Relaxed structures: amorphous Zr50Bi25Nb25 oxide

A learned potential made each cell by melting and quenching, and DFT then relaxed it at 0 K.

A cell of the glass, with its volume free (Bi8Nb8O66Zr17), relaxed in r2SCAN+rVV10:
99
Lattice="10.9614 0 0 0 10.9614 0 0 0 10.9614" pbc="T T T"
O 4.304 2.186 0.005
O 10.62 5.233 0.035
O 0.909 8.265 0.032
O 9.775 10.408 0.012
O 2.354 0.365 0.24
Nb 8.998 1.098 0.161
O 4.819 4.634 0.181
O 8.873 7.93 0.336
Bi 6.288 8.915 0.321
O 1.878 3.179 0.413
O 7.262 1.298 0.877
Zr 8.895 5.926 0.903
O 4.643 10.029 0.905
Zr 2.583 9.375 1.03
Zr 5.925 2.874 1.135
O 7.439 4.351 1.305
Nb 10.338 8.741 1.278
Zr 0.14 3.441 1.46
Zr 3.465 5.695 1.521
Zr 2.972 1.691 1.753
O 9.802 1.667 1.957
O 0.8 9.929 2.094
O 3.793 3.667 2.193
O 1.556 5.192 2.192
O 10.607 7.174 2.211
O 3.285 7.691 2.167
O 4.998 1.305 2.292
O 9.696 4.659 2.406
O 6.255 8.941 2.514
O 7.836 6.511 2.624
O 9.294 9.726 2.581
O 3.07 10.747 2.742
O 1.172 2.114 2.782
Nb 5.054 10.502 3.063
Zr 10.621 0.304 3.181
O 4.827 5.792 3.167
O 6.156 3.412 3.327
Nb 7.88 4.421 3.311
Zr 0.806 6.043 3.837
Bi 7.847 8.209 3.909
O 8.739 3.026 4.138
Nb 4.454 3.954 4.091
O 6.226 0.008 4.348
Zr 4.017 7.289 4.336
O 3.451 2.399 4.368
O 0.338 4.158 4.484
O 1.884 7.819 4.535
O 4.076 9.397 4.573
O 1.181 0.41 4.721
O 2.817 5.44 4.655
O 9.998 6.967 4.683
O 9.573 10.901 4.885
Zr 1.455 2.542 4.999
O 7.584 5.258 4.98
O 6.051 7.506 4.985
Zr 2.132 9.711 5.271
O 4.951 4.542 5.804
Bi 9.466 3.906 6.003
O 10.739 2.151 6.246
O 0.703 5.944 6.411
Zr 6.257 6.021 6.393
O 0.274 8.988 6.418
O 2.26 3.489 6.52
O 4.121 6.956 6.52
Nb 10.408 7.298 6.469
Nb 9.318 0.434 6.63
O 8.109 1.894 6.552
Bi 5.888 10.587 6.74
Zr 2.704 5.365 6.938
O 8.48 7.019 6.864
O 2.729 10.007 7.143
O 7.983 10.084 7.079
O 6.83 4.41 7.746
O 10.628 0.245 7.979
O 5.934 1.42 7.968
O 6.18 6.919 8.227
O 9.261 3.446 8.275
O 2.16 7.268 8.294
Nb 7.406 2.635 8.375
O 5.411 9.382 8.524
Bi 0.297 2.492 8.632
O 4.153 5.168 8.567
O 10.412 7.416 8.591
Bi 1.167 9.395 8.585
Zr 4.201 7.773 8.725
O 2.776 2.124 8.816
O 1.455 4.62 8.77
Bi 8.205 7.902 8.825
O 8.358 1.214 9.327
Bi 3.947 0.5 9.604
Zr 6.082 5.27 9.622
Zr 0.88 6.318 9.827
Zr 3.156 3.785 9.907
O 3.124 9.118 9.918
O 6.631 3.26 10.024
O 7.925 6.02 9.992
O 5.176 7.201 10.587
O 10.285 2.528 10.697
O 2.618 5.918 10.688

A cell of the glass, with its volume free (Bi8Nb8O64Zr16), relaxed in r2SCAN+rVV10:
96
Lattice="11.1435 0 0 0 11.1435 0 0 0 11.1435" pbc="T T T"
O 0.681 9.152 0.13
O 0.562 0.709 0.199
O 4.633 1.343 0.176
O 4.574 4.47 0.199
O 3.194 7.32 0.329
Zr 5.861 2.997 0.478
Bi 1.928 2.321 0.597
O 8.004 2.428 0.834
Bi 5.38 6.442 0.766
O 7.191 4.86 0.922
O 3.193 10.083 0.909
O 5.852 9.836 1.038
O 9.324 8.731 1.056
O 8.548 0.121 1.389
Nb 2.067 8.311 1.401
O 0.698 3.74 1.521
Zr 10.59 10.411 1.452
O 9.651 5.408 1.671
O 7.349 7.454 1.954
O 1.109 6.812 2.065
Zr 7.486 9.422 2.174
O 2.347 1.481 2.456
O 5.441 2.779 2.541
O 10.802 0.912 2.66
O 0.651 9.444 2.743
Zr 8.033 5.802 2.816
Bi 4.15 10.537 2.825
Zr 0.273 5.17 2.867
O 5.768 5.51 3
Bi 8.812 1.748 3.104
O 3.059 8.634 3.093
O 8.999 9.931 3.482
O 6.775 0.72 3.679
O 6.086 9.177 3.734
Nb 5.713 3.93 3.93
Nb 1.168 1.241 3.957
O 9.732 5.596 4.134
O 7.605 4.094 4.222
O 11.034 2.783 4.273
O 2.541 10.953 4.322
O 1.517 4.993 4.475
O 7.587 6.881 4.747
Zr 1.428 9.263 4.672
O 4.201 4.39 4.994
O 0.158 11.042 5.041
O 4.699 7.234 5.135
O 2.251 2.271 5.231
O 8.697 1.035 5.337
O 1.718 7.416 5.337
Nb 6.287 8.087 5.29
Zr 9.476 10.127 5.397
Nb 6.558 0.681 5.51
O 5.717 2.485 5.678
Zr 3.083 6.07 5.675
O 10.684 8.571 5.658
Zr 0.716 3.651 5.93
Zr 8.689 5.234 5.929
O 7.377 9.944 5.864
O 4.97 10.848 6.012
Zr 3.762 2.9 6.489
O 10.626 5.045 6.643
O 2.227 9.716 6.75
O 8.521 3.339 6.873
O 2.406 4.347 6.957
O 6.839 5.315 6.979
O 0.119 2.138 7.171
O 8.997 6.859 7.25
Bi 0.05 7.177 7.193
O 6.472 8.155 7.249
Zr 9.438 1.551 7.337
O 7.097 1.07 7.449
O 3.404 6.755 7.515
Nb 3.603 10.611 7.535
O 9.262 10.616 7.506
O 3.327 1.289 7.612
Zr 6.789 3.337 8.033
Zr 7.182 10.023 8.049
O 4.781 3.811 8.093
Zr 7.351 6.606 8.536
O 5.181 10.075 8.618
O 10.873 8.53 9.008
Bi 3.69 5.479 9.128
O 7.632 4.694 9.266
O 9.329 1.836 9.391
O 7.897 8.606 9.361
O 2.919 10.489 9.408
Bi 0.661 10.613 9.501
O 5.534 6.539 9.641
O 6.714 2.367 9.866
O 6.965 10.962 10.036
O 9.107 6.569 10.185
Nb 9.532 8.398 10.341
O 9.637 10.52 10.406
Nb 8.263 0.961 10.665
Zr 4.696 10.634 10.679
Bi 9.056 4.444 10.958

A cell of the glass, with its volume free (Bi8Nb8O64Zr16), relaxed in r2SCAN+rVV10:
96
Lattice="11.1199 0 0 0 11.1199 0 0 0 11.1199" pbc="T T T"
Nb 6.211 0.333 0.069
Zr 2.403 0.875 0.168
O 3.284 4.451 0.285
O 8.174 11.093 0.294
O 8.049 4.806 0.402
O 2.99 10.147 0.701
O 9.805 6.642 0.754
O 6.927 2.291 0.863
O 2.245 7.663 0.9
O 1.014 5.285 1.019
Bi 4.438 8.38 1.359
O 10.489 9.122 1.376
Zr 8.866 1.504 1.579
O 5.64 10.845 1.741
Bi 10.117 4.529 1.755
Zr 0.446 7.256 1.837
O 2.423 1.864 1.904
O 10.724 2.072 1.998
Nb 2.976 5.217 2
O 4.452 6.286 2.006
Bi 6.271 3.61 2.463
O 9.055 11.096 2.809
O 8.346 3.043 3.002
O 1.017 11.046 2.961
Nb 10.622 10.057 3.065
O 3.7 4.015 3.22
Bi 4.236 0.199 3.314
Nb 1.095 1.988 3.294
O 10.424 6.031 3.338
O 3.597 9.083 3.294
O 1.955 6.365 3.392
O 0.773 3.828 3.547
O 0.604 8.434 3.478
O 5.551 2.087 3.694
O 2.395 1.662 4.629
Zr 2.415 8.178 4.627
O 10.802 1.324 4.726
O 5.638 10.388 4.748
O 9.958 9.62 4.808
Zr 0.497 5.402 4.945
Bi 8.982 2.522 5.204
Bi 3.852 3.142 5.219
O 3.834 7.343 5.688
O 2.321 4.632 5.752
O 1.688 9.908 5.796
O 10.48 3.934 5.959
O 1.34 6.969 6.157
Bi 8.658 8.095 6.165
Zr 10.864 10.884 6.166
O 9.064 0.652 6.446
O 5.067 4.871 6.365
O 10.081 6.436 6.492
Nb 5.574 10.722 6.533
O 7.812 4.631 6.556
O 3.832 0.588 6.683
O 6.335 1.287 6.949
Zr 3.207 6.031 7.058
O 10.185 9.102 7.307
O 7.115 9.91 7.49
Nb 2.566 10.505 7.517
Nb 6.376 5.305 7.609
O 7.217 7.165 7.625
O 4.518 9.503 7.608
O 0.924 0.554 7.674
Zr 9.657 4.716 7.747
Zr 0.301 7.545 8
Zr 7.984 0.648 8.128
O 2.107 8.721 8.109
O 4.879 6.545 8.225
O 8.918 2.648 8.338
O 3.225 4.102 8.454
O 1.78 6.221 8.74
Bi 4.503 2.342 8.772
Zr 5.841 8.242 8.948
O 0.021 3.885 8.977
O 5.976 3.89 8.956
O 10.068 6.39 9.045
O 9.676 0.109 9.081
O 8.06 5.094 9.061
Zr 10.913 1.812 9.448
O 2.741 10.865 9.374
O 6.793 1.498 9.575
Zr 1.891 4.505 9.888
O 0.322 8.616 9.91
O 1.748 2.391 10.023
O 8.702 8.478 10.036
Zr 7.747 3.326 10.122
O 4.141 8.113 10.14
O 5.99 10.013 10.112
Zr 2.349 8.909 10.254
Nb 8.537 6.575 10.407
O 6.705 7.039 10.424
Zr 9.96 9.868 10.598
O 4.471 1.407 10.83
O 0.392 0.329 10.866
O 9.49 2.418 10.864

A cell of the glass, with its volume free (Bi8Nb8O64Zr16), relaxed in r2SCAN+rVV10:
96
Lattice="11.1778 0 0 0 11.1778 0 0 0 11.1778" pbc="T T T"
O 4.46 7.46 0.038
Nb 1.833 3.693 0.182
O 5.653 5.205 0.171
Bi 10.158 8.798 0.17
Zr 6.792 10.148 0.154
O 10.511 4.534 0.26
O 2.867 5.299 0.431
O 8.84 10.536 0.36
O 1.841 8.238 0.567
Bi 5.677 2.804 0.661
O 0.243 10.529 0.678
O 6.432 0.726 1.052
Zr 6.574 6.855 1.061
O 9.766 2.076 1.348
O 8.12 5.74 1.401
Zr 3.111 6.977 1.635
O 6.464 8.914 1.808
Nb 1.954 10.179 1.777
O 7.477 3.139 1.875
O 1.327 3.483 1.97
Zr 9.317 4.211 1.979
O 9.789 8.238 2.083
O 3.515 9.067 2.266
O 2.491 0.67 2.367
O 4.634 3.079 2.596
O 4.961 6.84 2.554
Bi 8.205 1.251 2.709
O 0.984 9.611 3.215
O 9.855 5.566 3.436
O 2.111 6.477 3.354
Zr 5.274 8.722 3.443
Bi 2.637 2.539 3.45
Bi 11.059 7.632 3.625
O 9.488 2.753 3.768
O 6.813 5.087 3.795
O 5.258 10.751 3.791
O 6.768 2.102 4.299
Nb 5.63 3.778 4.307
O 6.857 7.956 4.548
O 3.964 4.686 4.589
Zr 8.339 6.108 4.739
O 9.337 7.91 4.967
Zr 2.996 6.393 5.131
O 3.973 8.161 5.104
O 7.603 10.715 5.086
Nb 5.749 0.657 5.202
O 4.436 2.054 5.173
Zr 10.083 2.601 5.677
O 0.831 3.409 5.661
O 9.101 4.556 5.837
Nb 7.901 9.074 5.809
O 10.583 0.669 6.103
O 1.537 7.652 6.058
O 6.055 4.072 6.19
Bi 2.67 9.707 6.19
O 4.512 10.752 6.32
O 7.646 6.401 6.689
O 8.432 2.429 6.898
O 2.421 5.383 6.914
O 6.392 0.859 7.128
O 9.263 9.33 7.118
Zr 7.699 4.39 7.325
O 6.64 8.976 7.298
Nb 1.247 3.911 7.438
Bi 4.717 2.726 7.714
Zr 10.806 10.586 7.653
O 10.693 3.145 7.906
O 2.361 2.555 8.001
O 11.113 5.61 8.045
Zr 1.264 7.053 7.99
O 3.531 9.215 8.109
O 1.525 11.164 8.137
Zr 5.396 10.437 8.234
Zr 7.949 1.452 8.573
Bi 7.825 7.477 8.646
O 0.456 8.743 8.552
O 6.722 3.076 8.786
O 5.905 6.44 8.834
O 4.361 0.936 8.986
O 9.782 0.326 9.052
O 8.688 5.218 9.06
O 4.102 4.203 9.221
O 2.873 6.892 9.276
O 7.091 10.986 9.393
Zr 2.412 0.997 9.607
Nb 10.215 4.21 9.57
O 1.108 4.293 9.635
O 9.168 2.628 9.949
Nb 4.509 5.826 9.898
O 5.122 9.652 10.146
Zr 3.262 8.817 10.156
O 0.8 1.905 10.589
O 7.49 8.067 10.817
O 2.676 10.633 10.901
Zr 10.273 0.945 11.044
O 3.21 2.51 11.131

A cell of the glass, with its volume free (Bi8Nb8O64Zr16), relaxed in r2SCAN+rVV10:
96
Lattice="11.0662 0 0 0 11.0662 0 0 0 11.0662" pbc="T T T"
O 10.978 6.244 0.084
O 8.487 4.16 0.199
Zr 9.567 7.914 0.226
O 4.707 7.88 0.357
O 2.459 5.345 0.598
Zr 3.94 4.019 0.695
O 9.197 1.587 0.844
O 3.451 10.665 0.964
Zr 0.132 1.711 1.148
O 6.073 4.262 1.202
O 7.844 7.05 1.184
O 2.163 8.405 1.158
O 9.164 9.772 1.152
O 4.656 2.003 1.275
Zr 7.428 2.692 1.48
Zr 1.32 6.534 1.624
O 0.693 10.784 1.742
O 2.056 2.275 1.828
O 7.109 0.641 1.882
O 10.592 7.785 2.076
Zr 4.143 8.389 2.166
Zr 3.366 0.856 2.541
O 5.976 9.238 2.643
O 3.644 4.347 2.786
O 5.279 6.77 2.859
Zr 10.363 9.672 2.907
O 10.721 2.43 3.11
O 0.616 5.302 3.053
Zr 7.179 7.56 3.065
O 8.059 3.129 3.302
O 2.712 7.048 3.268
O 9.354 0.269 3.609
O 3.323 9.765 3.606
O 8.406 9.079 3.658
Zr 7.044 10.728 3.654
O 5.032 0.881 3.82
Bi 1.546 3.493 3.908
O 8.399 6.006 3.963
Nb 4.169 5.521 4.191
Nb 9.215 1.986 4.32
O 0.495 8.968 4.368
O 2.55 1.025 4.476
Bi 10.64 6.476 4.711
O 5.884 4.883 4.782
Zr 2.335 8.371 4.907
O 7.527 1.161 5.03
O 6.814 7.56 5.165
O 3.106 4.569 5.349
O 5.705 10.06 5.312
Nb 3.979 0.068 5.352
O 4.028 7.144 5.367
O 0.189 4.537 5.474
Nb 7.534 5.687 5.634
Bi 6.038 2.643 5.811
O 10.04 2.113 5.987
O 8.004 3.829 6.127
O 1.268 7.181 6.284
O 3.345 9.533 6.302
Zr 5.328 8.336 6.384
O 9.22 6 6.555
O 4.24 1.257 6.728
Zr 10.144 3.939 6.997
O 6.356 6.327 7.161
O 4.914 4.007 7.473
O 6.755 1.9 7.738
Bi 2.877 3.134 7.921
O 0.485 2.605 8.032
O 6.223 9.154 8.01
O 4.158 7.434 8.19
Bi 8.023 7.863 8.325
O 2.964 5.245 8.363
Bi 1.627 6.867 8.358
Bi 10.839 0.694 8.488
O 0.08 5.244 8.54
Nb 5.013 5.601 8.495
O 9.227 3.628 8.814
Nb 7.574 2.693 9.108
O 6.76 4.41 9.187
O 8.901 0.997 9.339
O 6.389 7.101 9.566
Zr 4.982 8.752 9.721
O 2.997 9.626 9.717
O 8.814 6.387 9.914
O 8.585 9.182 9.909
O 3.496 2.912 10
Nb 10.19 4.757 10.232
O 0.834 0.613 10.393
O 4.825 5.351 10.373
O 0.262 8.871 10.381
Bi 4.576 0.907 10.497
O 6.756 1.837 10.611
O 6.12 10.276 10.581
O 0.093 3.436 11.03
Zr 6.956 5.638 10.994
Zr 8.036 10.955 11.027
Nb 1.662 9.864 11.056

A cell of the glass, with its volume free (Bi8Nb8O64Zr16), relaxed in r2SCAN+rVV10:
96
Lattice="11.0142 0 0 0 11.0142 0 0 0 11.0142" pbc="T T T"
O 2.367 5.587 0.053
Zr 2.681 7.567 0.118
O 10.54 2.426 0.236
O 4.526 3.071 0.308
Nb 10.878 9.672 0.277
O 8.33 3.791 0.38
O 6.721 8.327 0.356
O 10.524 5.524 0.451
O 3.955 9.264 0.657
Zr 6.161 4.22 0.893
O 7.716 1.102 0.951
O 1.159 8.676 1.213
Nb 3.047 2.127 1.408
O 10.14 10.898 1.51
O 7.516 5.804 1.647
O 1.614 3.542 1.681
O 4.867 5.559 1.656
O 2.251 0.483 1.934
O 4.633 0.99 1.909
Bi 10.538 3.906 1.895
O 2.978 7.282 2.14
Zr 2.785 5.219 2.338
Nb 3.698 10.226 2.333
O 6.399 3.107 2.57
Bi 6.207 7.15 2.592
Zr 6.598 1.008 2.789
O 3.685 3.287 2.851
O 0.988 5.926 3.063
O 5.401 10.11 3.141
Zr 1.253 7.946 3.302
O 10.446 8.974 3.318
Nb 9.706 0.135 3.391
O 7.944 10.461 3.498
O 8.564 1.787 3.603
O 0.106 1.579 3.741
O 2.718 9.423 3.668
O 6.284 5.56 4.003
Zr 5.179 3.832 4.179
O 3.629 5.454 4.233
O 8.014 7.626 4.316
O 5.956 1.752 4.654
O 8.989 4.555 5.115
Zr 9.694 8.491 5.206
O 10.151 10.63 5.203
O 0.721 7.865 5.316
O 2.382 1.007 5.352
Zr 8.004 2.678 5.432
Bi 6.284 9.666 5.402
Nb 0.679 1.827 5.525
Zr 7.494 6.04 5.578
O 3.885 3.308 5.732
O 0.832 3.697 5.886
O 6.488 4.051 5.942
O 5.854 7.602 5.994
O 9.821 2.048 6.108
Bi 2.751 5.141 6.158
O 9.35 6.747 6.424
O 8.167 9.434 6.424
Zr 3.942 1.481 6.534
O 7.625 1.127 6.781
Zr 10.137 4.882 6.886
O 3.459 7.398 6.881
O 5.147 10.886 7.017
Zr 9.482 0.248 7.273
O 0.513 0.809 7.295
Bi 1.375 8.279 7.448
O 8.5 3.816 7.485
O 10.339 9.195 7.468
O 0.871 6.145 7.571
O 6.925 6.135 7.624
Nb 5.077 7.063 7.737
O 4.573 5.203 7.825
O 5.244 2.433 8.032
O 2.705 1.783 8.08
Zr 6.626 4.069 8.155
Bi 8.539 8.375 8.416
Zr 6.463 0.673 8.466
O 6.144 8.614 8.534
O 8.156 10.519 8.819
O 9.79 5.518 8.896
O 9.763 1.478 9.045
O 1.047 3.727 8.995
Zr 0.803 1.634 9.228
O 7.277 2.349 9.435
Bi 3.483 3.424 9.372
O 4.176 7.626 9.638
Zr 0.641 5.589 9.693
O 1.205 7.638 9.74
O 6.45 4.959 9.992
O 0.7 10.678 10.009
O 5.526 10.879 10.079
Nb 5.468 9.043 10.313
O 2.368 1.933 10.63
O 9.597 8.593 10.581
Nb 8.708 2.051 10.715
Bi 8.488 6.087 10.738
